Relaxed structures: Fd-3m Si(110) on Pbca HfO2(010)

4 cells of Si(110) on 3 of HfO2(010), with [001] along [001]; the film is strained by −1.6% and −4.0% in the plane and +2.1% along its normal. The learned potential PET-MAD placed the film on the substrate, for up to three pairs of terminations. DFT then relaxed up to 6 Å on each side of the interface, with the rest of the substrate held and the rest of the film rigid, and the same atoms of each slab alone.

The strained slab of Fd-3m Si(110) alone (H8Si96), relaxed in r2SCAN+rVV10:
104
Lattice="0 5.2138 0 -15.1111 0 0 0 0 38.4" pbc="T T F"
Si -14.826 4.173 7.685
Si -11.049 4.171 7.685
Si -7.269 4.171 7.686
Si -3.491 4.173 7.684
Si -12.938 3.051 8.453
Si -9.159 3.051 8.454
Si -5.379 3.051 8.453
Si -1.603 3.05 8.451
Si -14.822 5.162 9.863
Si -11.044 5.16 9.864
Si -7.265 5.161 9.864
Si -3.487 5.161 9.863
Si -12.932 1.309 9.973
Si -9.155 1.308 9.974
Si -5.376 1.309 9.973
Si -1.599 1.31 9.973
Si -12.932 2.594 11.932
Si -9.154 2.594 11.932
Si -5.376 2.594 11.932
Si -1.599 2.594 11.932
Si -14.821 3.941 11.886
Si -11.043 3.94 11.887
Si -7.265 3.94 11.887
Si -3.487 3.941 11.886
Si -12.931 1.311 13.878
Si -9.153 1.311 13.878
Si -5.376 1.311 13.878
Si -1.598 1.311 13.878
Si -14.82 5.191 13.878
Si -11.042 5.191 13.878
Si -7.264 5.191 13.878
Si -3.486 5.191 13.878
Si -12.931 2.584 15.838
Si -9.153 2.584 15.838
Si -5.375 2.584 15.838
Si -1.597 2.584 15.838
Si -14.82 3.918 15.838
Si -11.042 3.918 15.838
Si -7.265 3.918 15.838
Si -3.487 3.918 15.838
Si -12.931 1.311 17.798
Si -9.153 1.311 17.798
Si -5.376 1.311 17.798
Si -1.598 1.311 17.798
Si -14.82 5.191 17.798
Si -11.042 5.191 17.798
Si -7.264 5.191 17.798
Si -3.486 5.191 17.798
Si -12.931 2.584 19.758
Si -9.153 2.584 19.758
Si -5.375 2.584 19.758
Si -1.597 2.584 19.758
Si -14.82 3.918 19.758
Si -11.042 3.918 19.758
Si -7.265 3.918 19.758
Si -3.487 3.918 19.758
Si -12.931 1.311 21.719
Si -9.153 1.311 21.719
Si -5.376 1.311 21.719
Si -1.598 1.311 21.719
Si -14.82 5.191 21.718
Si -11.042 5.191 21.718
Si -7.264 5.191 21.718
Si -3.486 5.191 21.718
Si -12.931 2.584 23.679
Si -9.153 2.584 23.679
Si -5.375 2.584 23.679
Si -1.597 2.584 23.679
Si -14.82 3.918 23.679
Si -11.042 3.918 23.679
Si -7.265 3.918 23.679
Si -3.487 3.918 23.679
Si -12.928 1.31 25.631
Si -9.15 1.31 25.631
Si -5.373 1.31 25.631
Si -1.595 1.31 25.631
Si -14.818 5.196 25.63
Si -11.04 5.196 25.63
Si -7.262 5.196 25.63
Si -3.484 5.196 25.63
Si -12.927 2.585 27.584
Si -9.149 2.585 27.584
Si -5.371 2.585 27.584
Si -1.593 2.585 27.584
Si -14.815 3.926 27.585
Si -11.037 3.926 27.585
Si -7.259 3.926 27.585
Si -3.481 3.926 27.585
Si -12.925 1.318 29.543
Si -9.147 1.318 29.543
Si -5.37 1.318 29.543
Si -1.592 1.318 29.543
Si -14.815 5.198 29.544
Si -11.037 5.198 29.544
Si -7.259 5.198 29.544
Si -3.481 5.198 29.544
H -12.925 2.25 30.709
H -9.148 2.25 30.709
H -5.37 2.25 30.709
H -1.592 2.25 30.709
H -14.81 4.265 30.709
H -11.032 4.265 30.709
H -7.254 4.265 30.709
H -3.477 4.265 30.709
